Relaxed point defects in Hf4PdGe4 (Pnma)

Each is one defect in a periodic cell, named by the atoms that it adds and removes. Nearby atoms may have rearranged, and its site needn't be the most stable one. Unless it was free, the lattice is the bulk crystal's, which may come from another functional.

One Hf vacancy (Ge32Hf31Pd8), relaxed in r2SCAN:
71
Lattice="-6.598 0 6.9816 0 0 13.9632 0 13.9638 27.9265" pbc="T T T"
Ge -1.269 0.393 3.785
Ge -4.55 0.413 6.717
Hf -0.018 1.2 8.228
Hf -3.347 1.23 9.225
Pd -1.161 3.207 10.398
Ge -1.268 0.571 10.902
Ge -3.476 3.284 11.308
Hf -5.674 1.783 11.634
Ge -0.28 3.377 13.253
Ge -4.476 0.513 13.626
Pd -4.381 3.203 14.03
Ge -2.064 3.379 14.928
Hf -0.031 1.326 15.239
Hf -0.044 5.721 15.197
Hf -3.34 5.689 16.146
Hf -3.34 1.249 16.233
Ge -5.388 3.481 16.366
Pd -1.122 3.699 17.232
Ge -1.239 6.528 17.73
Ge -3.496 3.518 18.037
Hf -5.489 1.771 18.652
Hf -5.615 5.156 18.655
Hf -2.29 1.827 19.74
Hf -2.264 5.182 19.745
Ge -0.206 3.483 20.374
Ge -4.535 6.53 20.646
Pd -4.479 3.682 21.116
Ge -2.057 7.407 21.239
Ge -2.089 3.479 22.029
Hf -0.044 5.73 22.218
Hf -4.34 8.752 22.156
Hf -3.317 5.708 23.205
Hf -1.005 8.792 23.235
Ge -5.305 3.518 23.442
Ge -5.367 7.362 24.148
Ge -1.246 6.575 24.727
Ge -1.218 10.486 25.486
Hf -5.537 5.154 25.68
Hf -3.292 8.232 25.688
Hf -2.28 5.198 26.725
Hf -6.561 8.233 26.652
Hf -0.007 12.756 26.653
Ge -4.532 10.487 26.861
Ge -4.544 6.572 27.656
Pd -2.176 10.389 27.769
Ge -2.064 7.416 28.213
Ge -6.378 10.508 28.572
Hf -4.338 8.789 29.144
Hf -4.282 12.215 29.079
Hf -1.066 12.199 30.144
Hf -1.015 8.768 30.224
Ge -3.083 10.488 30.776
Ge -5.347 7.379 31.131
Pd -5.461 10.602 31.548
Ge -1.23 10.494 32.463
Hf -3.267 8.22 32.671
Hf -3.278 12.718 32.672
Hf -6.553 8.216 33.642
Ge -4.522 10.463 33.847
Pd -2.164 10.425 34.765
Ge -2.082 13.552 35.187
Ge -6.395 10.473 35.522
Hf -4.319 12.149 36.1
Hf -1.061 12.213 37.203
Ge -3.089 10.465 37.777
Ge -5.375 13.525 38.095
Pd -5.481 10.574 38.524
Hf -3.256 12.733 39.653
Hf -6.571 12.728 40.658
Ge -2.08 13.691 42.089
Ge -5.388 13.5 45.076

One Pd vacancy (Ge32Hf32Pd7), relaxed in r2SCAN:
71
Lattice="-6.598 0 6.9816 0 0 13.9632 0 13.9638 27.9265" pbc="T T T"
Ge -1.254 0.417 3.792
Ge -4.536 0.457 6.706
Hf -0.028 1.246 8.244
Hf -3.342 1.235 9.225
Pd -1.174 3.491 10.235
Ge -1.245 0.424 10.762
Ge -3.537 3.491 11.102
Hf -5.607 1.827 11.673
Hf -2.222 1.829 12.766
Hf -2.222 5.153 12.766
Ge -0.014 3.491 13.514
Ge -4.523 0.452 13.666
Pd -4.409 3.491 14.079
Ge -2.053 3.491 15.014
Hf -0.039 1.222 15.254
Hf -0.039 5.759 15.254
Hf -3.326 1.257 16.194
Hf -3.326 5.724 16.194
Ge -5.384 3.491 16.381
Pd -1.084 3.491 17.309
Ge -1.254 6.565 17.755
Ge -3.526 3.491 18.091
Hf -5.608 1.82 18.663
Hf -5.608 5.162 18.663
Hf -2.286 1.795 19.743
Hf -2.286 5.187 19.743
Ge -0.235 3.491 20.393
Ge -4.536 6.525 20.669
Ge -2.055 7.402 21.239
Ge -2.321 3.491 21.93
Hf -0.028 5.735 22.208
Hf -4.32 8.773 22.154
Ge -5.292 3.491 23.151
Hf -3.342 5.747 23.188
Hf -1.012 8.774 23.232
Ge -5.356 7.404 24.17
Ge -1.245 6.558 24.725
Ge -1.217 10.473 25.5
Hf -5.607 5.155 25.636
Hf -3.25 8.231 25.701
Hf -6.559 8.219 26.677
Ge -4.515 10.473 26.876
Ge -4.523 6.53 27.629
Pd -2.161 10.473 27.797
Ge -2.06 7.394 28.21
Ge -6.373 10.473 28.55
Hf -4.318 8.766 29.132
Hf -4.318 12.179 29.132
Hf -1.02 8.775 30.213
Hf -1.02 12.171 30.213
Ge -3.08 10.473 30.796
Ge -5.354 7.388 31.141
Pd -5.462 10.473 31.557
Ge -1.217 10.473 32.479
Hf -3.263 8.237 32.683
Hf -3.263 12.709 32.683
Hf -6.562 8.22 33.658
Hf -6.562 12.726 33.658
Ge -4.523 10.473 33.857
Pd -2.165 10.473 34.771
Ge -2.055 13.543 35.202
Ge -6.377 10.473 35.535
Hf -4.32 12.173 36.117
Hf -1.012 12.172 37.195
Ge -3.077 10.473 37.778
Ge -5.356 13.542 38.133
Pd -5.462 10.473 38.548
Hf -3.25 12.715 39.665
Hf -6.559 12.727 40.64
Ge -2.06 13.552 42.173
Ge -5.354 13.558 45.104

One Ge vacancy (Ge31Hf32Pd8), relaxed in r2SCAN:
71
Lattice="-6.598 0 6.9816 0 0 13.9632 0 13.9638 27.9265" pbc="T T T"
Ge -1.253 0.445 3.801
Ge -4.535 0.452 6.707
Hf -0.012 1.248 8.24
Hf -3.274 1.144 9.221
Pd -1.124 3.491 10.215
Ge -1.214 0.405 10.782
Ge -3.508 3.491 10.939
Hf -5.575 1.847 11.649
Hf -2.197 1.871 12.751
Hf -2.197 5.111 12.751
Ge -4.512 0.473 13.651
Pd -4.372 3.491 14.042
Ge -2.006 3.491 15.033
Hf -0.052 1.222 15.273
Hf -0.052 5.759 15.273
Hf -3.336 1.267 16.201
Hf -3.336 5.715 16.201
Ge -5.357 3.491 16.359
Pd -1.143 3.491 17.383
Ge -1.253 6.537 17.764
Ge -3.548 3.491 18.126
Hf -5.625 1.839 18.677
Hf -5.625 5.143 18.677
Hf -2.281 1.803 19.771
Hf -2.281 5.179 19.771
Ge -0.243 3.491 20.407
Ge -6.426 3.491 20.66
Ge -4.535 6.53 20.671
Ge -2.025 7.421 21.225
Ge -2.521 3.491 21.972
Hf -4.311 8.777 22.15
Hf -0.012 5.734 22.203
Pd -5.249 3.491 23.124
Hf -3.274 5.838 23.184
Hf -0.998 8.782 23.232
Ge -5.35 7.411 24.168
Ge -1.214 6.577 24.745
Ge -1.211 10.473 25.502
Hf -5.575 5.135 25.612
Hf -3.245 8.223 25.704
Hf -6.543 8.227 26.667
Ge -4.499 10.473 26.88
Ge -4.512 6.509 27.614
Pd -2.15 10.473 27.804
Ge -2.052 7.375 28.204
Ge -6.359 10.473 28.549
Hf -4.312 8.751 29.125
Hf -4.312 12.195 29.125
Hf -1.022 8.765 30.22
Hf -1.022 12.18 30.22
Ge -3.079 10.473 30.781
Ge -5.347 7.382 31.146
Pd -5.451 10.473 31.563
Ge -1.221 10.473 32.477
Hf -3.253 8.237 32.682
Hf -3.253 12.709 32.682
Hf -6.548 8.231 33.669
Hf -6.548 12.715 33.669
Ge -4.514 10.473 33.858
Pd -2.154 10.473 34.775
Ge -2.025 13.525 35.189
Ge -6.373 10.473 35.549
Hf -4.311 12.168 36.113
Hf -0.998 12.164 37.195
Ge -3.072 10.473 37.787
Ge -5.35 13.535 38.131
Pd -5.46 10.473 38.555
Hf -3.245 12.722 39.667
Hf -6.543 12.719 40.631
Ge -2.052 13.57 42.167
Ge -5.347 13.563 45.109
